Relaxed structures: ZrN on BeTe(110)

The contact is strained to fit the semiconductor's face, in one or more orientations, and the learned potential PET-MAD chose the terminations. DFT then relaxed each cell, with the semiconductor's middle held.

A periodic cell with two interfaces (Be25N24Te26Zr23), relaxed in r2SCAN:
98
Lattice="0 5.6602 0 -8.0047 0 0 0.3287 -1.8803 39.9368" pbc="T T T"
Be -6.003 2.83 0
Be -2.001 2.83 0
Te -4.002 4.245 0
Te 0 4.245 0
Be -4.002 0 2.001
Be 0 0 2.001
Te -6.003 1.415 2.001
Te -2.001 1.415 2.001
Be -6.003 2.83 4.002
Be -2.001 2.83 4.002
Te -4.002 4.245 4.002
Te 0 4.245 4.002
Be -4.002 0 6.003
Be 0 0 6.003
Te -6.003 1.415 6.003
Te -2.001 1.415 6.003
Be -2.023 2.807 8.006
Be -5.997 2.857 7.986
Te -4 4.248 8.007
Te -0.013 4.243 8.039
Be -0.101 0.168 9.9
Be -3.907 0.045 9.952
Te -5.987 1.396 9.959
Te -2.035 1.54 10.04
Be -5.738 2.603 11.992
Te -3.865 4.123 12.162
Te -0.322 5.044 12.31
N -6.373 2.19 13.355
Be -7.34 3.476 13.841
Zr -7.354 0.865 14.608
Zr -4.765 2.728 14.629
Zr -2.168 4.748 14.617
N -3.424 0.901 14.897
N -0.633 2.824 14.861
N -6.207 4.593 14.913
N -0.783 -0.03 16.223
Zr -2.035 1.87 16.201
N -3.417 3.734 16.208
Zr -4.782 -0.078 16.26
N -6.073 1.809 16.261
Zr -7.438 3.732 16.438
Zr -7.445 0.886 17.922
N -3.417 0.89 17.922
Zr -4.738 2.766 17.907
Zr -2.106 4.68 17.893
N -0.792 2.763 17.956
N -6.058 4.681 17.962
Zr -4.771 -0.063 19.54
Zr -2.083 1.844 19.529
N -0.782 -0.046 19.578
N -6.087 1.837 19.564
Zr -7.431 3.732 19.56
N -3.413 3.735 19.556
N -6.092 -0.981 21.107
Zr -2.105 -0.995 21.218
Zr -7.438 0.908 21.178
N -3.425 0.894 21.164
Zr -4.728 2.783 21.171
N -0.777 2.77 21.173
N -6.103 1.828 22.732
Zr -7.405 3.758 22.734
Zr -4.782 -0.083 22.763
N -0.784 -0.044 22.786
N -3.404 3.739 22.787
Zr -2.116 1.836 22.872
Zr -4.774 2.783 24.312
Zr -2.086 -0.978 24.446
Zr -7.527 0.85 24.44
N -3.507 0.859 24.405
N -0.691 2.81 24.388
N -6.086 -0.951 24.485
N -6.124 1.791 25.688
Zr -4.82 0.216 25.9
Zr -7.45 3.592 25.871
N -0.606 -0.225 25.989
Te -3.451 3.49 26.864
Be -0.832 0.384 27.437
Te 0.214 2.314 28.313
Te -5.682 -0.438 29.802
Te -1.678 -0.427 29.853
Be -7.707 3.833 30.136
Be -3.705 4.038 30.274
Be -5.684 0.909 31.879
Be -1.65 0.965 31.911
Te -3.673 2.337 31.927
Te -7.663 2.351 32.014
Te -5.675 -0.465 33.933
Te -1.673 -0.465 33.933
Be -7.676 3.78 33.933
Be -3.674 3.78 33.933
Be -5.675 0.95 35.934
Be -1.673 0.95 35.934
Te -7.676 2.365 35.934
Te -3.674 2.365 35.934
Te -5.675 -0.465 37.936
Te -1.673 -0.465 37.936
Be -7.676 3.78 37.936
Be -3.674 3.78 37.936

A periodic cell with two interfaces (Be52N54Te51Zr50), relaxed in r2SCAN:
207
Lattice="0 5.6602 0 -16.0094 0 0 -5.7724 1.4744 39.6215" pbc="T T T"
Be -14.008 2.83 0
Be -10.006 2.83 0
Be -6.003 2.83 0
Be -2.001 2.83 0
Te -12.007 4.245 0
Te -8.005 4.245 0
Te -4.002 4.245 0
Te 0 4.245 0
Te -14.008 1.415 2.001
Te -10.006 1.415 2.001
Te -6.004 1.415 2.001
Te -2.001 1.415 2.001
Be -16.009 5.66 2.001
Be -12.007 5.66 2.001
Be -8.005 5.66 2.001
Be -4.002 5.66 2.001
Be -14.008 2.83 4.002
Be -10.006 2.83 4.002
Be -6.003 2.83 4.002
Be -2.001 2.83 4.002
Te -16.009 4.245 4.002
Te -12.007 4.245 4.002
Te -8.005 4.245 4.002
Te -4.002 4.245 4.002
Te -14.008 1.415 6.003
Te -10.006 1.415 6.003
Te -6.003 1.415 6.003
Te -2.001 1.415 6.003
Be -16.009 5.66 6.003
Be -12.007 5.66 6.003
Be -8.005 5.66 6.003
Be -4.002 5.66 6.003
Be -6.024 2.888 7.942
Be -1.983 2.889 7.941
Te -4.003 4.267 7.934
Te -12.007 4.146 7.982
Te -15.985 4.248 8.035
Te -8.031 4.248 8.036
Be -14.033 2.777 8.073
Be -9.982 2.777 8.074
Be -12.008 5.877 9.56
Be -4.004 5.868 9.782
Te -6.05 1.502 9.892
Te -1.959 1.503 9.89
Be -16.03 5.703 10.002
Be -7.987 5.702 10.005
Te -13.982 1.351 10.167
Te -10.034 1.351 10.168
Te -4.006 4.196 11.469
Be -5.881 2.747 12.006
Be -2.131 2.748 12.004
Te -16.629 4.777 12.236
Te -7.389 4.777 12.241
Be -13.551 1.154 12.799
Be -10.463 1.155 12.8
N -12.007 1.987 13.356
N -5.653 2.098 13.447
N -2.36 2.099 13.444
N -4.006 4.899 13.412
N -14.942 2.004 13.486
N -9.074 2.001 13.488
N -13.538 5.176 13.491
N -10.478 5.174 13.492
Zr -13.562 3.25 14.38
Zr -10.453 3.25 14.385
Zr -16.714 2.939 14.508
Zr -7.308 2.938 14.511
Zr -4.006 3.01 14.52
Zr -5.584 5.896 14.504
Zr -2.429 5.899 14.499
Zr -15.166 5.921 14.643
Zr -12.007 5.946 14.744
Zr -8.855 5.923 14.651
N -4.008 1.152 15.839
N -5.627 3.97 15.841
N -2.385 3.972 15.838
N -16.809 1.179 15.864
N -7.209 1.175 15.874
N -15.163 3.982 15.869
N -12.008 4.005 15.9
N -8.849 3.978 15.872
N -13.615 1.207 15.997
N -10.399 1.21 15.997
Zr -18.397 2.105 17.173
Zr -15.221 2.124 17.232
Zr -8.799 2.123 17.243
Zr -5.625 2.108 17.182
Zr -16.828 4.943 17.218
Zr -7.192 4.938 17.23
Zr -4.01 4.933 17.192
Zr -11.999 2.157 17.275
Zr -13.622 4.925 17.302
Zr -10.389 4.922 17.305
N -18.441 5.869 18.55
N -13.61 3.035 18.58
N -10.396 3.034 18.597
N -16.841 3.06 18.566
N -7.183 3.061 18.573
N -4.009 3.052 18.574
N -15.234 5.887 18.563
N -12.002 5.878 18.584
N -8.778 5.888 18.586
N -5.59 5.868 18.558
Zr -16.823 1.162 19.857
Zr -13.609 1.17 19.859
Zr -10.403 1.174 19.879
Zr -7.193 1.171 19.886
Zr -4.009 1.169 19.854
Zr -18.411 4.013 19.877
Zr -15.213 3.995 19.867
Zr -12.001 3.993 19.9
Zr -8.796 3.994 19.887
Zr -5.621 4.017 19.897
N -18.438 2.12 21.192
N -15.239 2.104 21.18
N -11.996 2.116 21.18
N -8.78 2.107 21.212
N -5.588 2.124 21.211
N -16.854 4.941 21.197
N -13.62 4.929 21.18
N -10.377 4.94 21.206
N -7.184 4.949 21.233
N -4.004 4.966 21.221
Zr -13.598 3 22.49
Zr -10.401 3.012 22.536
Zr -15.233 5.856 22.486
Zr -12.016 5.882 22.476
Zr -16.826 3.048 22.56
Zr -7.206 3.042 22.615
Zr -4.009 3.038 22.614
Zr -18.411 5.909 22.59
Zr -8.784 5.877 22.556
Zr -5.601 5.912 22.591
N -13.582 1.132 23.813
N -15.218 3.941 23.769
N -12.032 3.944 23.765
N -16.822 1.177 23.877
N -10.437 1.153 23.885
N -7.225 1.221 23.943
N -18.398 4.02 23.889
N -8.8 3.973 23.867
N -5.599 4.022 23.912
N -3.984 1.252 23.958
Zr -15.173 2.079 25.091
Zr -13.625 4.85 25.056
Zr -10.464 4.855 25.105
Zr -16.76 4.91 25.197
Zr -7.226 4.959 25.165
Zr -3.962 4.99 25.175
Zr -12.071 1.859 25.349
Zr -18.327 2.244 25.335
Zr -8.892 2.196 25.305
Zr -5.615 2.251 25.319
N -10.657 3.076 26.248
N -12.04 5.616 26.235
N -16.567 3.092 26.298
N -7.272 3.125 26.334
N -3.978 3.138 26.334
N -13.587 3.119 26.377
Be -12.045 3.919 26.983
Be -15.154 3.508 27.205
Te -9.184 5.84 27.548
Te -18.221 5.88 27.512
Te -14.862 5.949 27.499
Be -19.905 3.979 27.678
Be -7.506 3.979 27.671
Te -5.687 5.757 27.654
Te -11.815 2.893 29.433
Be -17.8 1.512 29.646
Be -13.843 1.503 29.638
Be -9.765 1.517 29.579
Te -15.802 2.91 29.621
Be -5.764 1.489 29.737
Te -19.794 2.875 29.77
Te -7.741 2.87 29.757
Be -11.786 4.241 31.529
Be -15.768 4.316 31.607
Te -17.77 5.72 31.615
Te -13.761 5.7 31.582
Te -9.807 5.718 31.576
Be -19.771 4.337 31.684
Be -7.791 4.34 31.665
Te -5.773 5.699 31.664
Be -17.779 1.474 33.618
Be -13.777 1.474 33.618
Be -9.775 1.474 33.618
Be -5.772 1.474 33.618
Te -19.781 2.889 33.618
Te -15.778 2.889 33.618
Te -11.776 2.889 33.618
Te -7.774 2.889 33.618
Be -19.781 4.304 35.619
Be -15.778 4.304 35.619
Be -11.776 4.304 35.619
Be -7.774 4.304 35.619
Te -17.779 5.719 35.619
Te -13.777 5.719 35.619
Te -9.775 5.719 35.619
Te -5.772 5.719 35.619
Be -17.779 1.474 37.62
Be -13.777 1.474 37.62
Be -9.775 1.474 37.62
Be -5.772 1.474 37.62
Te -19.781 2.889 37.62
Te -15.778 2.889 37.62
Te -11.776 2.889 37.62
Te -7.774 2.889 37.62

A periodic cell with two interfaces (Be57N53Te60Zr54), relaxed in r2SCAN:
224
Lattice="8.0047 5.6602 0 -8.0047 5.6602 0 -3.341 -2.4231 45.6943" pbc="T T T"
Be -2.001 2.83 0
Be 2.001 2.83 0
Te -4.002 4.245 0
Te 0 4.245 0
Te 4.002 4.245 0
Be -2.001 8.49 0
Be 2.001 8.49 0
Te 0 9.905 0
Be 0 0 2.001
Te -2.001 1.415 2.001
Te 2.001 1.415 2.001
Be -4.002 5.66 2.001
Be 0 5.66 2.001
Be 4.002 5.66 2.001
Te -2.001 7.075 2.001
Te 2.001 7.075 2.001
Be -2.001 2.83 4.002
Be 2.001 2.83 4.002
Te -4.002 4.245 4.002
Te 0 4.245 4.002
Te 4.002 4.245 4.002
Be -2.001 8.49 4.002
Be 2.001 8.49 4.002
Te 0 9.905 4.002
Be 0 0 6.003
Te -2.001 1.415 6.003
Te 2.001 1.415 6.003
Be -4.002 5.66 6.003
Be 0 5.66 6.003
Be 4.002 5.66 6.003
Te -2.001 7.075 6.003
Te 2.001 7.075 6.003
Be -2.003 2.82 8.014
Be 2.011 2.835 7.994
Te -4.006 4.234 7.989
Te -0.002 4.236 7.989
Te 4 4.255 8.013
Be -2.015 8.494 7.996
Be 1.995 8.48 8.011
Te -0.004 9.899 7.995
Be -0.009 0.013 9.966
Te -2.011 1.408 10.027
Te 2.002 1.414 9.998
Be -4.005 5.66 9.958
Be 0.001 5.667 9.957
Te -2.004 7.073 9.999
Te 1.995 7.069 10.016
Be 3.996 5.612 10.07
Be 2.089 2.925 11.929
Te -4.014 4.16 11.943
Be -2.094 8.573 11.942
Te 0.013 4.233 11.957
Be 1.942 8.465 12.044
Te -0.031 9.916 11.98
Be -1.987 2.794 12.061
Te 4.008 4.323 12.116
Be -3.988 5.948 13.425
Be 0.01 0.413 13.507
Be 0.034 6.042 13.487
Te -5.934 7.104 14.029
Te -2.02 7.089 14.01
Te 2.005 7.129 14.073
Te -1.861 1.61 14.207
Zr -5.659 2.249 17.041
Zr -1.201 2.863 17.046
N -6.091 4.449 17.042
Zr -2.982 0.367 17.082
N -0.736 0.662 17.135
N -3.445 2.575 17.099
N 1.014 3.203 17.07
N -1.643 5.073 17.059
Zr 0.59 5.396 17.14
N 2.813 5.695 17.098
Zr -6.519 6.661 17.106
N -4.295 6.963 17.116
Zr -2.094 7.285 17.095
N 0.117 7.598 17.129
N -2.53 9.488 17.05
Zr 3.245 3.498 17.157
Zr -8.309 4.14 17.158
Zr -3.871 4.762 17.161
N -2.975 0.357 19.294
N -5.647 2.248 19.302
N -1.206 2.88 19.301
N 3.242 3.512 19.321
N -8.314 4.141 19.314
N -3.867 4.764 19.319
N 0.579 5.391 19.308
N -6.536 6.648 19.326
N -2.085 7.277 19.329
Zr -0.754 0.686 19.403
Zr -3.427 2.559 19.396
Zr 1.01 3.192 19.401
Zr -6.09 4.441 19.394
Zr -1.641 5.074 19.393
Zr 2.807 5.716 19.401
Zr -4.307 6.968 19.409
Zr 0.134 7.592 19.413
Zr -2.536 9.477 19.404
Zr 3.246 3.504 21.647
Zr -2.985 0.364 21.656
N -0.759 0.679 21.746
Zr -5.645 2.256 21.66
N -3.417 2.56 21.748
Zr -1.204 2.877 21.655
N 1.023 3.187 21.745
Zr -8.312 4.134 21.654
N -6.096 4.455 21.743
Zr -3.872 4.758 21.659
N -1.645 5.076 21.737
Zr 0.583 5.394 21.658
N 2.8 5.713 21.742
Zr -6.531 6.65 21.662
N -4.312 6.961 21.748
Zr -2.094 7.28 21.668
N -2.532 9.484 21.745
N 0.132 7.595 21.752
N -8.317 4.138 23.943
N -3.87 4.769 23.937
N 0.58 5.393 23.947
N -2.979 0.357 23.955
Zr -0.757 0.676 24.041
N -5.646 2.245 23.952
N -1.203 2.878 23.951
Zr 1.019 3.194 24.049
N 3.244 3.508 23.958
Zr -1.644 5.08 24.041
Zr 2.802 5.699 24.042
N -6.534 6.652 23.959
N -2.09 7.279 23.962
Zr 0.132 7.592 24.04
Zr -2.531 9.48 24.047
Zr -3.423 2.559 24.052
Zr -6.089 4.452 24.054
Zr -4.313 6.975 24.052
Zr -2.992 0.337 26.309
Zr -5.642 2.251 26.279
Zr -1.19 2.875 26.29
Zr 3.256 3.502 26.27
Zr -8.32 4.14 26.288
Zr -3.868 4.777 26.281
Zr 0.586 5.382 26.287
Zr -6.523 6.663 26.315
Zr -2.116 7.287 26.298
N -0.756 0.677 26.4
N -3.41 2.556 26.385
N 1.014 3.185 26.387
N -6.1 4.454 26.389
N -1.639 5.083 26.386
N 2.798 5.718 26.382
N -4.312 6.96 26.417
N 0.124 7.593 26.379
N -2.521 9.48 26.4
Zr -3.396 2.572 28.531
N -8.291 4.108 28.539
Zr 0.117 7.591 28.527
N -3.007 0.381 28.605
N -5.634 2.229 28.645
N -1.201 2.864 28.598
Zr 0.948 3.188 28.622
Zr -6.099 4.454 28.602
N -3.861 4.783 28.556
Zr -1.632 5.097 28.646
N 0.58 5.406 28.581
Zr 2.774 5.758 28.601
N -6.536 6.652 28.614
N -2.088 7.285 28.636
Zr -0.76 0.649 28.652
Zr -4.293 6.922 28.662
Zr -2.476 9.494 28.7
Te 3.145 3.568 30.582
Te -1.214 -0.736 31.495
Te -1.293 4.656 31.621
Te -5.296 4.754 31.641
Be -7.33 3.732 32.175
Be -3.297 3.663 32.219
Te -7.401 1.835 33.637
Te 0.697 1.906 33.623
Be -1.477 6.073 33.648
Te -3.343 7.555 33.635
Be -1.209 0.447 33.676
Te -3.301 1.812 33.701
Be -5.338 6.23 33.819
Be -5.358 0.732 34.119
Be 0.639 3.187 35.645
Be -3.306 8.851 35.646
Be -7.35 3.269 35.724
Be -3.327 3.274 35.745
Te -5.339 4.65 35.7
Te 2.661 4.633 35.695
Te -9.345 4.659 35.666
Te -1.327 4.659 35.672
Be -5.342 0.41 37.7
Be -1.322 0.403 37.68
Te -7.349 1.818 37.69
Te -3.333 1.816 37.7
Te 0.666 1.828 37.695
Be -5.341 6.076 37.697
Be -1.353 6.064 37.679
Te -3.341 7.492 37.695
Be -7.343 3.237 39.691
Be -3.341 3.237 39.691
Be 0.661 3.237 39.691
Te -9.345 4.652 39.691
Te -5.342 4.652 39.691
Te -1.34 4.652 39.691
Te 2.662 4.652 39.691
Be -3.341 8.897 39.691
Be -5.342 0.407 41.692
Be -1.34 0.407 41.692
Te -7.343 1.822 41.692
Te -3.341 1.822 41.692
Te 0.661 1.822 41.692
Be -5.342 6.067 41.692
Be -1.34 6.067 41.692
Te -3.341 7.482 41.692
Be -7.343 3.237 43.693
Be -3.341 3.237 43.693
Be 0.661 3.237 43.693
Te -9.345 4.652 43.693
Te -5.342 4.652 43.693
Te -1.34 4.652 43.693
Te 2.662 4.652 43.693
Be -3.341 8.897 43.693
